Relaxed structures: Mg2YCP

In Mg2YCP, every P atom was replaced by As or Sb. Each began in the structure of Mg2YCP, and the atoms and the lattice relaxed within its symmetry.

Mg2YCP (P4mm), unstable to distortion according to a learned potential, relaxed in LDA (Quantum ESPRESSO):
{"group": "P4mm", "cell": {"a": 4.112, "c": 5.103}, "sites": [["C", "1b", 0.5, 0.5, 0.5412], ["Mg", "2c", 0, 0.5, 0.4696], ["P", "1a", 0, 0, 0.096], ["Y", "1b", 0.5, 0.5, 0.9888]]}

Mg2YCP (P4mm), unstable to distortion according to a learned potential, relaxed in SCAN (GPAW):
{"group": "P4mm", "cell": {"a": 4.12, "c": 5.375}, "sites": [["C", "1b", 0.5, 0.5, 0.5562], ["Mg", "2c", 0, 0.5, 0.4599], ["P", "1a", 0, 0, 0.1111], ["Y", "1b", 0.5, 0.5, 0.9781]]}

Mg2YCAs (P4mm), unstable to distortion according to a learned potential, relaxed in PBEsol (VASP) (doubtful: it relaxed to a cell whose proportions differ from the given one's by over 8%):
{"group": "P4mm", "cell": {"a": 4.268, "c": 4.931}, "sites": [["As", "1a", 0, 0, 0.0458], ["C", "1b", 0.5, 0.5, 0.5206], ["Mg", "2c", 0, 0.5, 0.4975], ["Y", "1b", 0.5, 0.5, 0.0037]]}

Mg2YCAs (P4mm), unstable to distortion according to a learned potential, relaxed in SCAN (GPAW):
{"group": "P4mm", "cell": {"a": 4.218, "c": 5.229}, "sites": [["As", "1a", 0, 0, 0.0913], ["C", "1b", 0.5, 0.5, 0.5434], ["Mg", "2c", 0, 0.5, 0.473], ["Y", "1b", 0.5, 0.5, 0.9845]]}

Mg2YCSb (P4/mmm), relaxed in PBEsol (VASP):
{"group": "P4/mmm", "cell": {"a": 4.423, "c": 4.903}, "sites": [["C", "1d", 0.5, 0.5, 0.5], ["Mg", "2e", 0, 0.5, 0.5], ["Sb", "1a", 0, 0, 0], ["Y", "1c", 0.5, 0.5, 0]]}

Mg2YCSb (P4/mmm), relaxed in LDA (Quantum ESPRESSO):
{"group": "P4/mmm", "cell": {"a": 4.373, "c": 4.866}, "sites": [["C", "1d", 0.5, 0.5, 0.5], ["Mg", "2e", 0, 0.5, 0.5], ["Sb", "1a", 0, 0, 0], ["Y", "1c", 0.5, 0.5, 0]]}

Mg2YCSb (P4/mmm), relaxed in SCAN (GPAW):
{"group": "P4/mmm", "cell": {"a": 4.43, "c": 4.949}, "sites": [["C", "1d", 0.5, 0.5, 0.5], ["Mg", "2e", 0, 0.5, 0.5], ["Sb", "1a", 0, 0, 0], ["Y", "1c", 0.5, 0.5, 0]]}

Mg2YCAs (P4mm), held on the lattice of Mg2YCP, relaxed in r2SCAN (VASP):
{"group": "P4mm", "cell": {"a": 4.125, "c": 5.379}, "sites": [["As", "1a", 0, 0, 0.1013], ["C", "1b", 0.5, 0.5, 0.5539], ["Mg", "2c", 0, 0.5, 0.4662], ["Y", "1b", 0.5, 0.5, 0.9776]]}

Mg2YCAs (P4mm), held on the lattice of Mg2YCP, relaxed in PBEsol (VASP):
{"group": "P4mm", "cell": {"a": 4.156, "c": 5.14}, "sites": [["As", "1a", 0, 0, 0.0791], ["C", "1b", 0.5, 0.5, 0.5397], ["Mg", "2c", 0, 0.5, 0.4788], ["Y", "1b", 0.5, 0.5, 0.9889]]}

Mg2YCAs (P4mm), held on the lattice of Mg2YCP, relaxed in SCAN (GPAW):
{"group": "P4mm", "cell": {"a": 4.12, "c": 5.374}, "sites": [["As", "1a", 0, 0, 0.0996], ["C", "1b", 0.5, 0.5, 0.5555], ["Mg", "2c", 0, 0.5, 0.4663], ["Y", "1b", 0.5, 0.5, 0.9775]]}
